Relaxed structures from a DFT study of interstitial N at the 30° Shockley partial in Ge (Fd-3m)

They can include metastable forms and reference structures, such as a clean host or a free molecule. Learned potentials proposed many of the starting structures, and made any amorphous part.

The defect in the dipole's cell (Ge576N, charge -1), relaxed in r2SCAN:
577
Lattice="21.4749 -19.7064 0.976 20.3655 19.7064 -0.8394 0 0 16.0607" pbc="T T T"
Ge 12.509 9.427 -0.35
Ge 14.839 10.271 -0.252
Ge 28.772 10.25 -0.27
Ge 14.849 12.756 -0.26
Ge 17.226 6.146 -0.17
Ge 26.499 6.959 -0.168
Ge 19.524 9.417 -0.16
Ge 26.472 9.409 -0.189
Ge 17.2 13.535 -0.161
Ge 17.284 3.687 -0.093
Ge 24.252 3.681 -0.057
Ge 24.193 6.135 -0.123
Ge 19.549 6.958 -0.134
Ge 21.845 10.232 -0.148
Ge 21.849 12.692 -0.129
Ge 24.166 13.51 -0.148
Ge 17.246 15.999 -0.102
Ge 24.202 15.968 -0.088
Ge 19.594 16.816 -0.058
Ge 21.949 2.859 -0.041
Ge 19.757 -0.415 0.091
Ge 15.205 0.405 0.075
Ge 22.058 0.403 0.074
Ge 12.939 -0.43 0.153
Ge 12.97 -2.901 0.286
Ge 26.881 -2.864 0.276
Ge 29.323 -6.951 0.424
Ge 10.745 -6.303 0.462
Ge 31.656 -6.087 0.521
Ge 10.74 -3.896 0.458
Ge 31.653 -3.593 0.46
Ge 8.408 -7.025 0.586
Ge 6.14 -2.898 0.697
Ge 34.01 -2.766 0.804
Ge 6.207 -0.412 0.868
Ge 3.953 0.428 0.957
Ge 41.242 -0.414 1.061
Ge 38.938 0.428 1.088
Ge 4.234 2.886 1.192
Ge 34.215 -0.317 1.344
Ge 6.602 3.687 1.275
Ge 6.647 6.154 1.363
Ge 34.542 3.801 1.52
Ge 34.568 6.231 1.56
Ge 8.996 6.94 1.575
Ge 11.344 10.273 1.631
Ge 13.713 6.137 1.739
Ge 29.933 7.064 1.743
Ge 29.928 9.488 1.735
Ge 9.603 -0.653 1.789
Ge 11.437 2.81 1.75
Ge 32.229 3.045 1.754
Ge 13.758 3.671 1.83
Ge 27.661 6.156 1.838
Ge 16.038 6.97 1.812
Ge 16.021 9.439 1.772
Ge 18.354 10.244 1.836
Ge 25.316 10.224 1.828
Ge 25.312 12.674 1.843
Ge 18.465 2.862 1.942
Ge 27.711 3.699 1.902
Ge 20.717 6.136 1.886
Ge 23.031 6.952 1.884
Ge 23.003 9.407 1.859
Ge 18.364 12.708 1.851
Ge 20.693 13.521 1.881
Ge 20.741 15.981 1.942
Ge 23.068 16.806 1.937
Ge 25.418 2.868 1.962
Ge 20.778 3.679 1.955
Ge 16.296 -0.418 2.137
Ge 23.236 -0.417 2.093
Ge 30.071 -0.379 2.069
Ge 11.752 0.383 2.132
Ge 18.598 0.408 2.098
Ge 25.524 0.411 2.076
Ge 18.756 -16.811 2.18
Ge 21.082 -15.988 2.161
Ge 21.133 -13.527 2.241
Ge 21.068 -3.689 2.214
Ge 16.423 -2.874 2.226
Ge 23.379 -2.872 2.222
Ge 16.517 -12.68 2.307
Ge 23.46 -12.709 2.259
Ge 16.521 -10.232 2.335
Ge 23.477 -10.247 2.293
Ge 18.833 -9.415 2.292
Ge 25.806 -9.433 2.341
Ge 18.81 -6.962 2.28
Ge 25.795 -6.969 2.323
Ge 14.171 -6.162 2.348
Ge 21.122 -6.145 2.27
Ge 14.13 -3.708 2.292
Ge 28.083 -3.677 2.324
Ge 28.123 -6.144 2.403
Ge 9.581 -3.01 2.431
Ge 30.401 -2.81 2.4
Ge 32.212 0.684 2.394
Ge 30.491 -10.28 2.505
Ge 11.892 -9.455 2.465
Ge 11.88 -7.018 2.483
Ge 32.837 -6.947 2.557
Ge 7.255 -6.221 2.616
Ge 35.181 -6.14 2.734
Ge 7.275 -3.782 2.651
Ge 35.221 -3.667 2.78
Ge 7.58 0.373 2.793
Ge 37.594 -2.883 2.903
Ge 2.822 -0.426 2.945
Ge 0.536 0.419 2.987
Ge 37.882 -0.424 3.123
Ge 35.629 0.416 3.231
Ge 7.801 2.822 3.264
Ge 35.689 2.896 3.453
Ge 10.175 6.078 3.619
Ge 33.419 7.031 3.587
Ge 10.173 3.582 3.682
Ge 31.086 6.298 3.737
Ge 12.511 6.937 3.718
Ge 12.513 9.422 3.665
Ge 31.105 3.892 3.762
Ge 17.218 6.143 3.841
Ge 19.521 9.418 3.85
Ge 26.476 9.417 3.832
Ge 14.85 10.241 3.772
Ge 28.781 10.253 3.772
Ge 14.871 12.712 3.775
Ge 14.953 2.854 3.883
Ge 28.876 2.893 3.912
Ge 17.275 3.682 3.922
Ge 24.2 6.139 3.898
Ge 19.542 6.957 3.88
Ge 26.506 6.965 3.854
Ge 21.843 10.235 3.865
Ge 21.853 12.695 3.881
Ge 17.211 13.52 3.865
Ge 24.174 13.513 3.864
Ge 17.268 15.982 3.931
Ge 24.219 15.973 3.919
Ge 21.956 2.862 3.98
Ge 24.26 3.682 3.966
Ge 19.607 16.808 3.969
Ge 19.796 -0.411 4.107
Ge 26.65 -0.41 4.12
Ge 15.081 0.402 4.124
Ge 22.094 0.408 4.099
Ge 28.919 0.421 4.07
Ge 22.219 -16.817 4.156
Ge 17.626 -15.974 4.217
Ge 24.559 -15.989 4.184
Ge 17.594 -3.693 4.235
Ge 19.896 -2.867 4.21
Ge 12.771 -0.455 4.232
Ge 17.666 -13.518 4.29
Ge 24.618 -13.527 4.268
Ge 19.982 -12.7 4.26
Ge 26.957 -12.716 4.336
Ge 19.991 -10.241 4.294
Ge 22.31 -9.425 4.298
Ge 15.343 -6.968 4.344
Ge 22.291 -6.966 4.285
Ge 24.613 -6.153 4.314
Ge 17.648 -6.146 4.289
Ge 24.562 -3.694 4.253
Ge 12.971 -2.902 4.309
Ge 26.876 -2.861 4.295
Ge 13.061 -10.25 4.446
Ge 26.984 -10.245 4.362
Ge 15.363 -9.417 4.354
Ge 29.331 -6.948 4.434
Ge 29.323 -9.432 4.483
Ge 10.697 -6.171 4.489
Ge 31.669 -6.089 4.526
Ge 10.682 -3.708 4.491
Ge 31.68 -3.593 4.464
Ge 8.4 -7.01 4.619
Ge 6.181 -2.928 4.702
Ge 34.078 -2.846 4.805
Ge 6.398 -0.461 4.81
Ge 4.095 0.406 4.915
Ge 32.289 0.653 4.954
Ge 41.252 -0.427 5.128
Ge 34.441 -0.411 5.177
Ge 38.979 0.418 5.178
Ge 4.254 2.875 5.195
Ge 6.615 3.676 5.269
Ge 6.655 6.147 5.367
Ge 34.583 3.786 5.487
Ge 34.587 6.221 5.559
Ge 9.001 6.936 5.584
Ge 11.343 10.268 5.643
Ge 32.294 2.989 5.671
Ge 11.404 2.79 5.78
Ge 13.738 3.651 5.85
Ge 13.701 6.122 5.759
Ge 16.034 6.947 5.832
Ge 29.962 7.002 5.794
Ge 16.026 9.411 5.792
Ge 29.943 9.444 5.768
Ge 25.31 10.223 5.847
Ge 27.725 3.695 5.922
Ge 20.715 6.139 5.9
Ge 27.667 6.15 5.862
Ge 23.028 6.954 5.899
Ge 22.998 9.409 5.875
Ge 18.356 10.23 5.854
Ge 18.376 12.692 5.869
Ge 25.302 12.673 5.866
Ge 20.703 13.514 5.897
Ge 23.085 16.806 5.949
Ge 30.281 -0.356 6.003
Ge 18.465 2.868 5.955
Ge 25.429 2.864 5.986
Ge 20.777 3.683 5.97
Ge 20.758 15.974 5.959
Ge 16.328 -0.419 6.106
Ge 23.248 -0.415 6.139
Ge 18.617 0.413 6.088
Ge 25.547 0.408 6.137
Ge 18.758 -16.814 6.199
Ge 21.081 -15.982 6.181
Ge 21.067 -3.688 6.231
Ge 16.426 -2.875 6.234
Ge 23.378 -2.872 6.24
Ge 21.132 -13.523 6.259
Ge 16.528 -12.681 6.316
Ge 23.458 -12.702 6.276
Ge 16.524 -10.232 6.349
Ge 23.479 -10.24 6.308
Ge 18.835 -9.416 6.308
Ge 18.81 -6.962 6.299
Ge 25.805 -6.96 6.336
Ge 21.122 -6.145 6.287
Ge 14.134 -3.712 6.314
Ge 28.106 -3.662 6.334
Ge 11.575 0.356 6.255
Ge 25.81 -9.426 6.357
Ge 14.175 -6.166 6.357
Ge 28.136 -6.134 6.412
Ge 30.44 -2.801 6.402
Ge 30.491 -10.284 6.517
Ge 11.891 -9.457 6.458
Ge 11.881 -7.022 6.45
Ge 32.834 -6.952 6.572
Ge 7.241 -6.218 6.647
Ge 9.546 -3 6.582
Ge 7.248 -3.783 6.705
Ge 35.187 -6.176 6.752
Ge 35.24 -3.713 6.805
Ge 37.593 -2.891 6.921
Ge 2.912 -0.427 6.913
Ge 7.389 0.41 6.917
Ge 0.633 0.417 6.969
Ge 37.796 -0.421 7.16
Ge 35.522 0.465 7.185
Ge 9.528 -0.647 7.253
Ge 7.763 2.843 7.298
Ge 35.67 2.922 7.466
Ge 10.164 6.08 7.638
Ge 33.432 7.012 7.596
Ge 10.152 3.587 7.703
Ge 12.503 6.934 7.734
Ge 12.509 9.416 7.679
Ge 31.204 3.653 7.798
Ge 31.153 6.13 7.757
Ge 26.471 9.406 7.846
Ge 14.853 10.221 7.786
Ge 28.773 10.243 7.777
Ge 14.879 12.684 7.786
Ge 14.965 2.854 7.896
Ge 28.899 2.878 7.931
Ge 17.279 3.689 7.94
Ge 17.222 6.148 7.863
Ge 24.193 6.136 7.912
Ge 19.545 6.959 7.898
Ge 26.501 6.955 7.871
Ge 19.522 9.418 7.872
Ge 21.842 10.234 7.884
Ge 21.847 12.693 7.904
Ge 17.215 13.51 7.875
Ge 24.163 13.512 7.885
Ge 17.276 15.972 7.942
Ge 24.201 15.97 7.945
Ge 21.951 2.86 7.993
Ge 24.255 3.68 7.979
Ge 19.618 16.805 7.981
Ge 19.761 -0.413 8.13
Ge 26.815 -0.409 8.124
Ge 15.198 0.405 8.107
Ge 22.066 0.404 8.122
Ge 29.144 0.433 8.064
Ge 22.236 -16.817 8.164
Ge 17.625 -15.981 8.236
Ge 24.573 -15.989 8.188
Ge 19.891 -2.869 8.227
Ge 12.934 -0.43 8.185
Ge 17.663 -13.522 8.308
Ge 24.624 -13.528 8.276
Ge 19.98 -12.701 8.277
Ge 26.964 -12.724 8.345
Ge 19.992 -10.242 8.31
Ge 22.312 -9.424 8.313
Ge 22.297 -6.964 8.299
Ge 17.638 -6.148 8.306
Ge 24.62 -6.148 8.327
Ge 17.588 -3.691 8.252
Ge 24.57 -3.688 8.263
Ge 12.967 -2.901 8.318
Ge 26.893 -2.867 8.305
Ge 26.985 -10.252 8.375
Ge 15.358 -9.428 8.369
Ge 15.332 -6.977 8.362
Ge 29.328 -6.951 8.449
Ge 13.047 -10.247 8.458
Ge 29.322 -9.436 8.496
Ge 10.742 -6.301 8.497
Ge 31.664 -6.091 8.541
Ge 10.737 -3.895 8.491
Ge 31.68 -3.594 8.48
Ge 8.407 -7.029 8.625
Ge 6.137 -2.891 8.73
Ge 34.079 -2.854 8.791
Ge 6.203 -0.407 8.902
Ge 3.947 0.428 8.991
Ge 34.37 -0.404 9.114
Ge 41.323 -0.429 9.098
Ge 39.047 0.41 9.139
Ge 4.23 2.886 9.224
Ge 6.6 3.684 9.305
Ge 6.644 6.15 9.393
Ge 34.583 3.763 9.54
Ge 34.585 6.204 9.578
Ge 8.993 6.934 9.604
Ge 11.339 10.261 9.657
Ge 9.597 -0.651 9.821
Ge 11.434 2.81 9.781
Ge 13.71 6.137 9.772
Ge 29.975 6.98 9.76
Ge 16.022 9.429 9.822
Ge 29.947 9.427 9.753
Ge 32.327 2.895 9.864
Ge 13.755 3.671 9.861
Ge 27.73 3.685 9.938
Ge 20.713 6.137 9.917
Ge 27.676 6.141 9.868
Ge 16.037 6.963 9.853
Ge 23.027 6.954 9.915
Ge 23 9.409 9.89
Ge 18.354 10.237 9.874
Ge 25.312 10.224 9.859
Ge 18.367 12.698 9.893
Ge 25.31 12.675 9.874
Ge 20.695 13.518 9.919
Ge 18.461 2.864 9.973
Ge 25.435 2.859 9.988
Ge 20.775 3.68 9.985
Ge 20.747 15.977 9.987
Ge 23.071 16.806 9.976
Ge 23.288 -0.415 10.121
Ge 18.59 0.409 10.128
Ge 25.602 0.405 10.112
Ge 18.767 -16.822 10.213
Ge 21.087 -15.988 10.191
Ge 21.073 -3.688 10.243
Ge 16.29 -0.42 10.166
Ge 30.236 -0.396 10.168
Ge 11.747 0.383 10.163
Ge 21.135 -13.529 10.272
Ge 16.526 -12.689 10.336
Ge 23.461 -12.711 10.288
Ge 23.476 -10.249 10.322
Ge 18.834 -9.418 10.321
Ge 18.812 -6.964 10.309
Ge 21.126 -6.145 10.299
Ge 14.128 -3.712 10.322
Ge 28.083 -3.69 10.346
Ge 16.421 -2.876 10.257
Ge 23.388 -2.872 10.252
Ge 16.523 -10.239 10.364
Ge 25.805 -9.437 10.37
Ge 25.794 -6.973 10.35
Ge 14.17 -6.166 10.379
Ge 28.121 -6.156 10.429
Ge 30.405 -2.849 10.425
Ge 32.498 0.483 10.434
Ge 30.485 -10.287 10.534
Ge 11.893 -9.465 10.499
Ge 11.879 -7.025 10.515
Ge 9.578 -3.007 10.463
Ge 32.826 -6.962 10.586
Ge 7.25 -6.214 10.645
Ge 7.273 -3.776 10.682
Ge 35.187 -6.201 10.751
Ge 35.224 -3.748 10.783
Ge 7.576 0.376 10.827
Ge 37.592 -2.915 10.929
Ge 2.834 -0.427 10.993
Ge 0.551 0.414 11.041
Ge 35.743 0.417 11.034
Ge 37.958 -0.465 11.137
Ge 7.8 2.823 11.296
Ge 35.709 2.874 11.483
Ge 33.429 6.995 11.614
Ge 10.172 3.583 11.713
Ge 10.174 6.08 11.65
Ge 12.508 9.424 11.699
Ge 31.141 3.779 11.826
Ge 31.115 6.209 11.771
Ge 12.508 6.939 11.751
Ge 28.785 10.242 11.774
Ge 14.841 10.252 11.816
Ge 14.855 12.729 11.826
Ge 14.952 2.855 11.914
Ge 28.885 2.872 11.95
Ge 17.217 6.142 11.88
Ge 24.202 6.136 11.92
Ge 19.541 6.957 11.913
Ge 26.51 6.96 11.876
Ge 19.521 9.417 11.887
Ge 26.478 9.412 11.856
Ge 21.843 10.234 11.898
Ge 21.854 12.694 11.917
Ge 17.202 13.518 11.901
Ge 24.174 13.513 11.897
Ge 21.958 2.86 12.003
Ge 17.274 3.681 11.956
Ge 24.262 3.68 11.986
Ge 17.253 15.978 11.97
Ge 24.221 15.973 11.955
Ge 19.593 16.807 12.005
Ge 19.799 -0.414 12.124
Ge 22.099 0.405 12.109
Ge 29.052 0.416 12.146
Ge 22.217 -16.82 12.191
Ge 24.555 -15.992 12.217
Ge 19.898 -2.87 12.238
Ge 26.749 -0.409 12.163
Ge 15.077 0.402 12.153
Ge 17.636 -15.976 12.25
Ge 17.669 -13.52 12.325
Ge 24.612 -13.532 12.3
Ge 19.984 -12.7 12.291
Ge 19.992 -10.242 12.325
Ge 22.311 -9.425 12.328
Ge 22.294 -6.965 12.315
Ge 17.648 -6.151 12.318
Ge 24.616 -6.152 12.344
Ge 17.595 -3.696 12.264
Ge 24.572 -3.691 12.281
Ge 12.971 -2.902 12.338
Ge 26.892 -2.867 12.325
Ge 12.769 -0.455 12.261
Ge 26.951 -12.726 12.367
Ge 26.971 -10.261 12.393
Ge 15.361 -9.427 12.382
Ge 15.342 -6.976 12.373
Ge 33.972 -0.418 12.431
Ge 13.063 -10.277 12.472
Ge 29.306 -9.456 12.514
Ge 29.301 -6.983 12.467
Ge 10.697 -6.172 12.517
Ge 10.682 -3.709 12.52
Ge 31.599 -3.68 12.488
Ge 8.403 -7.019 12.633
Ge 31.627 -6.146 12.559
Ge 6.181 -2.925 12.735
Ge 33.938 -2.879 12.667
Ge 6.399 -0.459 12.849
Ge 4.096 0.406 12.96
Ge 41.23 -0.426 13.173
Ge 38.951 0.429 13.217
Ge 4.253 2.876 13.228
Ge 6.615 3.677 13.302
Ge 6.654 6.147 13.399
Ge 34.535 3.726 13.538
Ge 34.582 6.173 13.588
Ge 9 6.938 13.616
Ge 11.34 10.274 13.678
Ge 11.405 2.792 13.811
Ge 32.239 2.92 13.82
Ge 13.7 6.125 13.792
Ge 29.954 7.018 13.786
Ge 16.02 9.424 13.832
Ge 29.939 9.453 13.771
Ge 13.739 3.653 13.881
Ge 20.718 6.137 13.928
Ge 27.666 6.148 13.883
Ge 16.031 6.956 13.868
Ge 23.031 6.952 13.924
Ge 23.001 9.406 13.902
Ge 18.353 10.235 13.888
Ge 25.313 10.221 13.872
Ge 18.37 12.698 13.905
Ge 25.306 12.671 13.893
Ge 20.699 13.517 13.93
Ge 18.468 2.864 13.983
Ge 25.423 2.863 14.006
Ge 20.779 3.68 13.995
Ge 27.717 3.692 13.951
Ge 20.751 15.978 13.992
Ge 23.08 16.806 13.981
Ge 16.329 -0.421 14.131
Ge 23.24 -0.419 14.145
Ge 18.619 0.409 14.109
Ge 25.534 0.406 14.131
Ge 18.751 -16.805 14.241
Ge 21.077 -15.982 14.216
Ge 30.335 -0.358 14.153
N 33.997 0.096 14.191
Ge 21.13 -13.523 14.293
Ge 16.515 -12.691 14.348
Ge 23.455 -12.704 14.308
Ge 23.475 -10.244 14.34
Ge 18.831 -9.42 14.338
Ge 18.808 -6.966 14.329
Ge 21.121 -6.148 14.316
Ge 14.135 -3.714 14.342
Ge 21.068 -3.691 14.259
Ge 16.427 -2.876 14.263
Ge 23.38 -2.875 14.267
Ge 11.579 0.357 14.286
Ge 16.519 -10.239 14.379
Ge 25.804 -9.433 14.389
Ge 25.796 -6.968 14.369
Ge 14.176 -6.167 14.385
Ge 28.124 -6.146 14.448
Ge 28.097 -3.677 14.369
Ge 30.418 -2.816 14.444
Ge 11.894 -9.464 14.48
Ge 11.884 -7.028 14.475
Ge 30.488 -10.283 14.551
Ge 32.82 -6.946 14.607
Ge 9.548 -3 14.611
Ge 7.245 -6.223 14.665
Ge 7.253 -3.787 14.73
Ge 35.14 -6.068 14.763
Ge 35.139 -3.557 14.791
Ge 37.538 -2.87 14.933
Ge 7.396 0.412 14.95
Ge 2.895 -0.426 14.952
Ge 0.608 0.418 15.013
Ge 32.4 0.743 14.995
Ge 37.66 -0.4 15.138
Ge 9.533 -0.647 15.284
Ge 7.766 2.845 15.329
Ge 35.361 0.532 15.391
Ge 35.663 2.972 15.546
Ge 33.422 7.016 15.621
Ge 10.155 3.591 15.735
Ge 10.167 6.085 15.669
Ge 31.118 3.846 15.799
Ge 31.096 6.265 15.802
Ge 12.505 6.942 15.766
Ge 14.969 2.853 15.926
Ge 28.879 2.885 15.962
Ge 28.99 0.414 16.056
Ge 22.233 -16.817 16.198
Ge 24.571 -15.99 16.221
Ge 26.705 -0.408 16.154
Ge 17.617 -15.955 16.275
Ge 17.665 -13.504 16.34
Ge 24.623 -13.529 16.307
Ge 19.98 -12.692 16.31
Ge 19.993 -10.237 16.341
Ge 22.311 -9.422 16.345
Ge 22.294 -6.964 16.331
Ge 17.639 -6.146 16.335
Ge 17.589 -3.691 16.281
Ge 24.565 -3.692 16.296
Ge 19.892 -2.87 16.255
Ge 26.963 -12.724 16.377
Ge 26.983 -10.253 16.406
Ge 15.359 -9.423 16.398
Ge 15.333 -6.973 16.391
Ge 24.615 -6.151 16.359
Ge 13.051 -10.245 16.484
Ge 29.32 -9.435 16.53
